Relaxed structures: F-43m AlAs(110) on P63/mmc K3Bi(10-10)

6 cells of AlAs(110) on 2 of K3Bi(10-10), with [001] along [0001]; the film is strained by +2.0% and −4.2% in the plane and +1.4% along its normal. The learned potential PET-MAD placed the film on the substrate, for up to three pairs of terminations. DFT then relaxed up to 6 Å on each side of the interface, with the rest of the substrate held and the rest of the film rigid, and the same atoms of each slab alone.

The interface (54 Al, 54 As, 20 Bi and 60 K atoms), relaxed in r2SCAN+rVV10:
188
Lattice="0 10.8565 0 -12.2572 0 0 0 0 57.6" pbc="T T F"
K -9.188 8.148 6.71
K -3.06 8.148 6.71
K -6.132 0.832 8.441
K -0.003 0.832 8.441
K -6.13 4.596 8.442
K -0.001 4.596 8.442
Bi -12.254 8.142 8.573
Bi -6.125 8.142 8.573
Bi -9.193 2.713 10.069
Bi -3.065 2.713 10.069
K -9.198 6.325 10.271
K -3.069 6.325 10.271
K -9.196 9.955 10.276
K -3.067 9.955 10.276
K -6.13 2.713 11.941
K -0.001 2.713 11.941
K -6.131 8.135 12.076
K -0.002 8.135 12.076
K -9.193 0.899 13.771
K -3.064 0.899 13.771
K -9.193 4.529 13.771
K -3.064 4.529 13.771
Bi -9.193 8.142 13.771
Bi -3.064 8.142 13.771
Bi -6.129 2.714 15.54
Bi 0 2.714 15.54
K -6.129 6.327 15.54
K 0 6.327 15.54
K -6.129 9.957 15.54
K 0 9.957 15.54
K -9.193 2.714 17.309
K -3.064 2.714 17.309
K -9.193 8.142 17.309
K -3.064 8.142 17.309
K -6.129 0.899 19.079
K 0 0.899 19.079
K -6.129 4.529 19.079
K 0 4.529 19.079
Bi -6.129 8.142 19.079
Bi 0 8.142 19.079
Bi -9.193 2.714 20.848
Bi -3.064 2.714 20.848
K -9.193 6.327 20.848
K -3.064 6.327 20.848
K -9.193 9.957 20.848
K -3.064 9.957 20.848
K -6.129 2.714 22.617
K 0 2.714 22.617
K -6.129 8.142 22.617
K 0 8.142 22.617
K -9.193 0.899 24.386
K -3.064 0.899 24.386
K -9.193 4.529 24.386
K -3.064 4.529 24.386
Bi -9.193 8.142 24.386
Bi -3.064 8.142 24.386
Bi -6.129 2.714 26.155
Bi 0 2.714 26.155
K -6.129 6.327 26.155
K 0 6.327 26.155
K -6.129 9.957 26.155
K 0 9.957 26.155
K -9.259 2.253 27.99
K -2.997 2.295 27.989
K -9.244 8.323 27.998
K -3.007 8.334 28
K -6.143 4.536 29.244
K -12.239 4.112 29.418
Bi -6.125 8.092 29.663
Bi -12.253 7.698 29.805
K -6.115 0.875 29.863
K -9.165 6.278 31.183
K -3.082 6.27 31.174
K -12.254 0.094 31.429
Bi -9.075 2.659 31.443
Bi -3.167 2.655 31.444
K -8.301 9.798 32.149
K -3.946 9.787 32.158
K -6.12 3.865 32.608
K -12.252 4.141 32.89
As -6.123 0.75 34.134
Al -8.366 1.998 34.084
Al -3.879 1.996 34.084
As -10.276 0.465 34.319
As -1.969 0.464 34.32
As -10.208 6.314 34.298
As -2.041 6.314 34.296
As -6.125 6.407 34.298
Al -12.253 7.486 34.88
Al -12.251 1.533 35.059
Al -8.183 7.337 35.102
Al -4.066 7.335 35.102
As -8.168 3.48 36.216
As -4.078 3.479 36.216
Al -6.123 4.887 36.31
Al -6.123 10.568 36.328
As -12.252 3.574 36.399
Al -10.148 4.912 36.364
Al -2.099 4.912 36.364
Al -10.217 10.37 36.538
Al -2.029 10.37 36.539
As -8.12 9.132 36.632
As -4.126 9.132 36.631
As -12.252 9.027 36.684
Al -8.151 2.292 38.417
Al -4.096 2.292 38.417
As -6.123 6.203 38.434
As -10.196 0.926 38.526
As -6.123 0.916 38.48
As -2.05 0.926 38.526
Al -12.252 2.251 38.505
As -10.184 6.234 38.458
As -2.061 6.234 38.458
Al -8.138 7.609 38.548
Al -4.108 7.609 38.548
Al -12.252 7.548 38.584
As -12.252 3.588 40.526
As -8.166 3.588 40.526
As -4.08 3.588 40.526
Al -10.209 4.941 40.526
Al -6.123 4.941 40.526
Al -2.038 4.941 40.526
As -12.252 9.017 40.526
As -8.166 9.017 40.526
As -4.08 9.017 40.526
Al -10.209 10.369 40.526
Al -6.123 10.369 40.526
Al -2.038 10.369 40.526
As -10.209 0.874 42.557
As -6.123 0.874 42.557
As -2.037 0.874 42.557
Al -12.252 2.227 42.558
Al -8.166 2.227 42.558
Al -4.08 2.227 42.558
As -10.209 6.302 42.557
As -6.123 6.302 42.557
As -2.037 6.302 42.557
Al -12.252 7.655 42.558
Al -8.166 7.655 42.558
Al -4.08 7.655 42.558
As -12.252 3.588 44.589
As -8.166 3.588 44.589
As -4.08 3.588 44.589
Al -10.209 4.941 44.589
Al -6.123 4.941 44.589
Al -2.038 4.941 44.589
As -12.252 9.017 44.589
As -8.166 9.017 44.589
As -4.08 9.017 44.589
Al -10.209 10.369 44.589
Al -6.123 10.369 44.589
Al -2.038 10.369 44.589
As -10.209 0.846 46.64
As -6.123 0.846 46.64
As -2.038 0.846 46.64
Al -12.251 2.21 46.594
Al -8.166 2.21 46.594
Al -4.08 2.21 46.594
As -10.209 6.274 46.64
As -6.123 6.274 46.64
As -2.038 6.274 46.64
Al -12.251 7.638 46.594
Al -8.166 7.638 46.594
Al -4.08 7.638 46.594
As -12.253 3.592 48.62
As -8.167 3.592 48.62
As -4.082 3.592 48.62
As -12.253 9.02 48.62
As -8.167 9.02 48.62
As -4.082 9.02 48.62
Al -10.21 4.954 48.744
Al -6.124 4.954 48.744
Al -2.038 4.954 48.744
Al -10.21 10.382 48.744
Al -6.124 10.382 48.744
Al -2.038 10.382 48.744
Al -12.255 1.797 50.236
Al -8.169 1.797 50.236
Al -4.084 1.797 50.236
Al -12.255 7.226 50.236
Al -8.169 7.226 50.236
Al -4.084 7.226 50.236
As -10.213 0.676 50.909
As -6.127 0.676 50.909
As -2.041 0.676 50.909
As -10.213 6.104 50.909
As -6.127 6.104 50.909
As -2.041 6.104 50.909

The strained slab of F-43m AlAs(110) alone (54 Al and 54 As atoms), relaxed in r2SCAN+rVV10:
108
Lattice="0 10.8565 0 -12.2572 0 0 0 0 30.24" pbc="T T F"
As -10.208 0.673 6.76
As -6.123 0.672 6.76
As -2.037 0.673 6.761
As -10.208 6.101 6.76
As -6.123 6.101 6.76
As -2.037 6.101 6.76
Al -12.251 1.798 7.429
Al -8.165 1.798 7.428
Al -4.08 1.798 7.429
Al -12.251 7.226 7.428
Al -8.166 7.227 7.428
Al -4.08 7.227 7.428
Al -10.208 4.949 8.933
Al -6.122 4.949 8.933
Al -2.036 4.949 8.933
Al -10.208 10.377 8.933
Al -6.122 10.377 8.933
Al -2.036 10.377 8.934
As -12.251 3.585 9.049
As -8.165 3.585 9.049
As -4.079 3.585 9.049
As -12.251 9.013 9.049
As -8.165 9.014 9.049
As -4.079 9.013 9.049
As -10.207 0.839 11.032
As -6.122 0.839 11.032
As -2.036 0.839 11.032
As -10.207 6.267 11.032
As -6.122 6.267 11.031
As -2.036 6.267 11.032
Al -12.25 2.203 11.08
Al -8.164 2.203 11.08
Al -4.079 2.203 11.08
Al -12.25 7.631 11.08
Al -8.165 7.632 11.08
Al -4.079 7.632 11.08
As -12.25 3.581 13.087
As -8.164 3.581 13.087
As -4.079 3.581 13.087
Al -10.207 4.933 13.088
Al -6.122 4.933 13.088
Al -2.036 4.933 13.088
As -12.25 9.009 13.087
As -8.164 9.009 13.087
As -4.079 9.009 13.087
Al -10.207 10.361 13.088
Al -6.122 10.361 13.088
Al -2.036 10.361 13.088
As -10.207 0.867 15.119
As -6.122 0.867 15.119
As -2.036 0.867 15.119
Al -12.25 2.219 15.119
Al -8.165 2.219 15.119
Al -4.079 2.219 15.119
As -10.207 6.295 15.119
As -6.122 6.295 15.119
As -2.036 6.295 15.119
Al -12.25 7.647 15.119
Al -8.165 7.647 15.119
Al -4.079 7.647 15.119
As -12.25 3.581 17.15
As -8.164 3.581 17.15
As -4.079 3.581 17.15
Al -10.207 4.933 17.151
Al -6.122 4.933 17.151
Al -2.036 4.933 17.151
As -12.25 9.009 17.15
As -8.164 9.009 17.15
As -4.079 9.009 17.15
Al -10.207 10.361 17.151
Al -6.122 10.361 17.151
Al -2.036 10.361 17.151
As -10.208 0.838 19.202
As -6.122 0.838 19.202
As -2.036 0.838 19.202
Al -12.25 2.202 19.156
Al -8.164 2.202 19.156
Al -4.079 2.202 19.156
As -10.208 6.266 19.202
As -6.122 6.266 19.202
As -2.036 6.266 19.202
Al -12.25 7.63 19.156
Al -8.164 7.63 19.156
Al -4.079 7.63 19.156
As -12.252 3.584 21.181
As -8.166 3.584 21.181
As -4.08 3.584 21.181
As -12.252 9.012 21.181
As -8.166 9.012 21.181
As -4.08 9.012 21.181
Al -10.208 4.946 21.305
Al -6.122 4.946 21.305
Al -2.037 4.946 21.305
Al -10.208 10.374 21.305
Al -6.122 10.374 21.305
Al -2.037 10.374 21.305
Al -12.254 1.79 22.798
Al -8.168 1.79 22.798
Al -4.082 1.79 22.798
Al -12.254 7.218 22.798
Al -8.168 7.218 22.798
Al -4.082 7.218 22.798
As -10.211 0.668 23.47
As -6.125 0.668 23.47
As -2.04 0.668 23.47
As -10.211 6.096 23.47
As -6.125 6.096 23.47
As -2.04 6.096 23.47
